Relaxed structures: Li2MnTeO6

In Li2MnTeO6, one Te atom in 4 was replaced by V, Se or Nb. All runs used one cell of 40 atoms, in which the atoms and the lattice relaxed.

Li2MnTeO6 (R3), spin-polarized, relaxed in r2SCAN+rVV10:
{"group": "R3", "cell": {"a": 4.963, "c": 13.058}, "sites": [["Li", "3a", 0, 0, 0.503], ["Li", "3a", 0, 0, 0.9997], ["Mn", "3a", 0, 0, 0.7884], ["O", "9b", 0.008, 0.3771, 0.0471], ["O", "9b", 0.0143, 0.6363, 0.5464], ["Te", "3a", 0, 0, 0.2888]]}

V substituting for Te in Li2MnTeO6 (R3), 1 in 4, spin-polarized, relaxed in r2SCAN:
{"group": "R3", "cell": {"a": 9.922, "c": 13.087}, "sites": [["Li", "3a", 0, 0, 0.0008], ["Li", "3a", 0, 0, 0.4925], ["Li", "9b", 0.0095, 0.5069, 0.0017], ["Li", "9b", 0.1679, 0.3358, 0.8386], ["Mn", "3a", 0, 0, 0.7894], ["Mn", "9b", 0.1682, 0.8279, 0.1195], ["O", "9b", 0.0206, 0.3504, 0.7136], ["O", "9b", 0.0208, 0.8507, 0.7148], ["O", "9b", 0.0235, 0.6748, 0.2149], ["O", "9b", 0.0264, 0.1663, 0.2129], ["O", "9b", 0.1476, 0.671, 0.7154], ["O", "9b", 0.1512, 0.4787, 0.2123], ["O", "9b", 0.1599, 0.0152, 0.8812], ["O", "9b", 0.1668, 0.1388, 0.3808], ["Te", "9b", 0.0012, 0.5003, 0.2899], ["V", "3a", 0, 0, 0.2722]]}

V substituting for Te in Li2MnTeO6 (R3), 1 in 4, spin-polarized, relaxed in PBEsol:
{"group": "R3", "cell": {"a": 9.936, "c": 13.056}, "sites": [["Li", "3a", 0, 0, 0.0011], ["Li", "3a", 0, 0, 0.4916], ["Li", "9b", 0.0108, 0.5079, 0.0014], ["Li", "9b", 0.1681, 0.3372, 0.8396], ["Mn", "3a", 0, 0, 0.7892], ["Mn", "9b", 0.1685, 0.828, 0.1192], ["O", "9b", 0.0196, 0.8506, 0.7155], ["O", "9b", 0.02, 0.3503, 0.7145], ["O", "9b", 0.0238, 0.6763, 0.2144], ["O", "9b", 0.0282, 0.1668, 0.2124], ["O", "9b", 0.1471, 0.6697, 0.7159], ["O", "9b", 0.1527, 0.4786, 0.2121], ["O", "9b", 0.1584, 0.0135, 0.8811], ["O", "9b", 0.168, 0.1378, 0.3805], ["Te", "9b", 0.0014, 0.5006, 0.2894], ["V", "3a", 0, 0, 0.2726]]}

V substituting for Te in Li2MnTeO6 (R3), 1 in 4, spin-polarized, relaxed in r2SCAN+rVV10:
{"group": "R3", "cell": {"a": 9.888, "c": 13.051}, "sites": [["Li", "3a", 0, 0, 0.0007], ["Li", "3a", 0, 0, 0.492], ["Li", "9b", 0.0097, 0.507, 0.0014], ["Li", "9b", 0.1678, 0.336, 0.8383], ["Mn", "3a", 0, 0, 0.7895], ["Mn", "9b", 0.1682, 0.8281, 0.1197], ["O", "9b", 0.0199, 0.3495, 0.7138], ["O", "9b", 0.0199, 0.8498, 0.715], ["O", "9b", 0.0228, 0.675, 0.2149], ["O", "9b", 0.026, 0.1667, 0.2129], ["O", "9b", 0.1484, 0.671, 0.7155], ["O", "9b", 0.1521, 0.4795, 0.2123], ["O", "9b", 0.1596, 0.0142, 0.8813], ["O", "9b", 0.1666, 0.1392, 0.3806], ["Te", "9b", 0.0012, 0.5004, 0.2899], ["V", "3a", 0, 0, 0.2727]]}

Se substituting for Te in Li2MnTeO6 (R3), 1 in 4, spin-polarized, relaxed in r2SCAN:
{"group": "R3", "cell": {"a": 9.904, "c": 13.01}, "sites": [["Li", "3a", 0, 0, 0.0003], ["Li", "3a", 0, 0, 0.4964], ["Li", "9b", 0.0063, 0.502, 0.9984], ["Li", "9b", 0.1691, 0.3384, 0.8389], ["Mn", "3a", 0, 0, 0.7882], ["Mn", "9b", 0.1667, 0.8313, 0.1202], ["O", "9b", 0.0201, 0.85, 0.7132], ["O", "9b", 0.0222, 0.1643, 0.2183], ["O", "9b", 0.0225, 0.6719, 0.2108], ["O", "9b", 0.0239, 0.3516, 0.7162], ["O", "9b", 0.147, 0.6694, 0.7128], ["O", "9b", 0.1511, 0.4752, 0.2137], ["O", "9b", 0.1572, 0.1383, 0.3787], ["O", "9b", 0.1596, 0.014, 0.8802], ["Se", "3a", 0, 0, 0.2866], ["Te", "9b", 0.0007, 0.5003, 0.2887]]}

Se substituting for Te in Li2MnTeO6 (R3), 1 in 4, spin-polarized, relaxed in PBEsol:
{"group": "R3", "cell": {"a": 9.926, "c": 13.002}, "sites": [["Li", "3a", 0, 0, 0.4967], ["Li", "3a", 0, 0, 0.9998], ["Li", "9b", 0.0064, 0.5023, 0.9981], ["Li", "9b", 0.1689, 0.3387, 0.8392], ["Mn", "3a", 0, 0, 0.7879], ["Mn", "9b", 0.1667, 0.831, 0.1198], ["O", "9b", 0.0196, 0.8503, 0.7138], ["O", "9b", 0.0225, 0.6734, 0.2106], ["O", "9b", 0.0231, 0.1658, 0.2179], ["O", "9b", 0.0233, 0.3518, 0.7169], ["O", "9b", 0.1468, 0.6685, 0.7133], ["O", "9b", 0.1526, 0.4751, 0.2135], ["O", "9b", 0.1581, 0.0125, 0.8799], ["O", "9b", 0.1587, 0.1387, 0.3794], ["Se", "3a", 0, 0, 0.2856], ["Te", "9b", 0.0007, 0.5002, 0.2882]]}

Se substituting for Te in Li2MnTeO6 (R3), 1 in 4, spin-polarized, relaxed in r2SCAN+rVV10:
{"group": "R3", "cell": {"a": 9.87, "c": 12.977}, "sites": [["Li", "3a", 0, 0, 0.4962], ["Li", "3a", 0, 0, 0], ["Li", "9b", 0.0062, 0.502, 0.9983], ["Li", "9b", 0.169, 0.3385, 0.8384], ["Mn", "3a", 0, 0, 0.7884], ["Mn", "9b", 0.1667, 0.8316, 0.1204], ["O", "9b", 0.0192, 0.8492, 0.7133], ["O", "9b", 0.0218, 0.1646, 0.2182], ["O", "9b", 0.0218, 0.6721, 0.2108], ["O", "9b", 0.0232, 0.3506, 0.7164], ["O", "9b", 0.1479, 0.6694, 0.713], ["O", "9b", 0.152, 0.476, 0.2137], ["O", "9b", 0.1572, 0.1388, 0.3785], ["O", "9b", 0.1594, 0.0131, 0.8803], ["Se", "3a", 0, 0, 0.2869], ["Te", "9b", 0.0007, 0.5003, 0.2887]]}

Nb substituting for Te in Li2MnTeO6 (R3), 1 in 4, spin-polarized, relaxed in r2SCAN:
{"group": "R3", "cell": {"a": 9.981, "c": 13.13}, "sites": [["Li", "3a", 0, 0, 0.001], ["Li", "3a", 0, 0, 0.4997], ["Li", "9b", 0.0002, 0.4997, 0.5045], ["Li", "9b", 0.0037, 0.5045, 0.0024], ["Mn", "3a", 0, 0, 0.789], ["Mn", "9b", 0.168, 0.8317, 0.1214], ["Nb", "3a", 0, 0, 0.281], ["O", "9b", 0.0201, 0.3511, 0.7112], ["O", "9b", 0.0229, 0.8525, 0.7145], ["O", "9b", 0.0236, 0.6754, 0.2158], ["O", "9b", 0.0282, 0.177, 0.2092], ["O", "9b", 0.1483, 0.6719, 0.7152], ["O", "9b", 0.1505, 0.4804, 0.2111], ["O", "9b", 0.16, 0.0169, 0.8802], ["O", "9b", 0.1694, 0.1427, 0.3819], ["Te", "9b", 0.0004, 0.5002, 0.2895]]}

Nb substituting for Te in Li2MnTeO6 (R3), 1 in 4, spin-polarized, relaxed in PBEsol:
{"group": "R3", "cell": {"a": 9.995, "c": 13.099}, "sites": [["Li", "3a", 0, 0, 0.0014], ["Li", "3a", 0, 0, 0.4994], ["Li", "9b", 0.0049, 0.5056, 0.0019], ["Li", "9b", 0.1667, 0.3349, 0.8388], ["Mn", "3a", 0, 0, 0.7887], ["Mn", "9b", 0.168, 0.8319, 0.1213], ["Nb", "3a", 0, 0, 0.2822], ["O", "9b", 0.0193, 0.3513, 0.7118], ["O", "9b", 0.0217, 0.8526, 0.715], ["O", "9b", 0.0238, 0.6766, 0.2152], ["O", "9b", 0.0302, 0.1771, 0.2088], ["O", "9b", 0.1479, 0.671, 0.7157], ["O", "9b", 0.1519, 0.4799, 0.2108], ["O", "9b", 0.1585, 0.0151, 0.8799], ["O", "9b", 0.1703, 0.1415, 0.3817], ["Te", "9b", 0.0005, 0.5001, 0.289]]}

Nb substituting for Te in Li2MnTeO6 (R3), 1 in 4, spin-polarized, relaxed in r2SCAN+rVV10:
{"group": "R3", "cell": {"a": 9.947, "c": 13.097}, "sites": [["Li", "3a", 0, 0, 0.0008], ["Li", "3a", 0, 0, 0.4991], ["Li", "9b", 0.0002, 0.4997, 0.5041], ["Li", "9b", 0.0037, 0.5045, 0.0021], ["Mn", "3a", 0, 0, 0.789], ["Mn", "9b", 0.168, 0.8318, 0.1216], ["Nb", "3a", 0, 0, 0.2813], ["O", "9b", 0.0193, 0.3504, 0.7113], ["O", "9b", 0.0221, 0.8517, 0.7147], ["O", "9b", 0.023, 0.6757, 0.2159], ["O", "9b", 0.0275, 0.1773, 0.2093], ["O", "9b", 0.1491, 0.6719, 0.7154], ["O", "9b", 0.1514, 0.4811, 0.2112], ["O", "9b", 0.1598, 0.0161, 0.8802], ["O", "9b", 0.1693, 0.1436, 0.382], ["Te", "9b", 0.0004, 0.5002, 0.2895]]}
